Relaxed structures from a DFT study of CH2CCH adsorbed on Ru(0001)

They can include metastable forms and reference structures, such as a clean host or a free molecule. Learned potentials proposed many of the starting structures, and made any amorphous part.

A slab (C3H3Ru64), relaxed in rev-vdW-DF2 with the first 32 atoms held:
70
Lattice="10.8425 0 0 -5.4212 9.3898 0 0 0 22.5" pbc="T T F"
Ru 0 1.565 6
Ru 2.711 1.565 6
Ru 5.421 1.565 6
Ru 8.132 1.565 6
Ru -1.355 3.912 6
Ru 1.355 3.912 6
Ru 4.066 3.912 6
Ru 6.777 3.912 6
Ru -2.711 6.26 6
Ru 0 6.26 6
Ru 2.711 6.26 6
Ru 5.421 6.26 6
Ru -4.066 8.607 6
Ru -1.355 8.607 6
Ru 1.355 8.607 6
Ru 4.066 8.607 6
Ru 1.355 0.783 8.138
Ru 4.066 0.783 8.138
Ru 6.777 0.783 8.138
Ru 9.487 0.783 8.138
Ru 0 3.13 8.138
Ru 2.711 3.13 8.138
Ru 5.421 3.13 8.138
Ru 8.132 3.13 8.138
Ru -1.355 5.477 8.138
Ru 1.355 5.477 8.138
Ru 4.066 5.477 8.138
Ru 6.777 5.477 8.138
Ru -2.711 7.825 8.138
Ru 0 7.825 8.138
Ru 2.711 7.825 8.138
Ru 5.421 7.825 8.138
Ru 1.362 8.601 10.242
Ru 0.012 1.57 10.271
Ru 2.714 1.566 10.272
Ru 5.438 1.556 10.268
Ru 8.13 1.557 10.27
Ru -1.345 3.909 10.277
Ru 1.362 3.908 10.253
Ru 4.07 3.91 10.277
Ru 6.785 3.907 10.262
Ru -2.702 6.26 10.268
Ru 0.008 6.258 10.277
Ru 2.717 6.258 10.277
Ru 5.427 6.259 10.268
Ru -4.057 8.6 10.274
Ru -1.36 8.61 10.255
Ru 4.084 8.611 10.259
Ru 1.357 0.774 12.332
Ru 4.039 0.807 12.319
Ru 9.53 0.81 12.318
Ru 0.009 3.139 12.328
Ru 2.713 3.138 12.324
Ru 5.424 3.133 12.327
Ru 8.136 3.135 12.33
Ru -1.385 5.454 12.339
Ru 4.098 5.46 12.337
Ru 6.78 5.472 12.326
Ru -2.692 7.827 12.332
Ru 5.414 7.827 12.331
Ru 6.777 0.794 12.401
Ru 1.361 5.529 12.397
Ru -0.088 7.784 12.394
Ru 2.806 7.789 12.393
C 1.372 8.491 13.817
C 1.349 7.073 13.905
C 6.792 0.343 14.531
H 1.345 6.61 14.902
H 7.716 0.647 15.034
H 5.875 0.635 15.055

A slab (C3H3Ru64), relaxed in rev-vdW-DF2 with the first 32 atoms held:
70
Lattice="10.8425 0 0 -5.4212 9.3898 0 0 0 22.5" pbc="T T F"
Ru 0 1.565 6
Ru 2.711 1.565 6
Ru 5.421 1.565 6
Ru 8.132 1.565 6
Ru -1.355 3.912 6
Ru 1.355 3.912 6
Ru 4.066 3.912 6
Ru 6.777 3.912 6
Ru -2.711 6.26 6
Ru 0 6.26 6
Ru 2.711 6.26 6
Ru 5.421 6.26 6
Ru -4.066 8.607 6
Ru -1.355 8.607 6
Ru 1.355 8.607 6
Ru 4.066 8.607 6
Ru 1.355 0.783 8.138
Ru 4.066 0.783 8.138
Ru 6.777 0.783 8.138
Ru 9.487 0.783 8.138
Ru 0 3.13 8.138
Ru 2.711 3.13 8.138
Ru 5.421 3.13 8.138
Ru 8.132 3.13 8.138
Ru -1.355 5.477 8.138
Ru 1.355 5.477 8.138
Ru 4.066 5.477 8.138
Ru 6.777 5.477 8.138
Ru -2.711 7.825 8.138
Ru 0 7.825 8.138
Ru 2.711 7.825 8.138
Ru 5.421 7.825 8.138
Ru 1.363 8.597 10.244
Ru 4.065 8.594 10.24
Ru 5.438 1.55 10.285
Ru 0 1.558 10.273
Ru 2.724 1.565 10.266
Ru 8.144 1.558 10.261
Ru -1.346 3.908 10.27
Ru 1.364 3.909 10.281
Ru 4.06 3.917 10.267
Ru 6.786 3.914 10.256
Ru 2.719 6.247 10.274
Ru -2.705 6.251 10.268
Ru 0.002 6.26 10.273
Ru 5.431 6.253 10.27
Ru -4.06 8.607 10.262
Ru -1.344 8.607 10.269
Ru 1.375 0.778 12.327
Ru 4.053 0.766 12.334
Ru 2.708 3.131 12.324
Ru 0.026 3.152 12.331
Ru -1.346 5.499 12.336
Ru 1.355 5.487 12.333
Ru 4.061 5.506 12.328
Ru 6.786 5.505 12.327
Ru -2.708 7.831 12.323
Ru 0.011 7.845 12.331
Ru 2.717 7.802 12.322
Ru 5.414 7.853 12.321
Ru 6.739 0.769 12.396
Ru 9.553 0.755 12.398
Ru 5.403 3.153 12.353
Ru 8.109 3.181 12.452
C 8.919 1.735 14.043
C 7.511 1.857 13.987
C 6.768 3.036 14.323
H 5.649 2.939 14.408
H 9.524 2.042 14.908
H 7.15 3.787 15.026
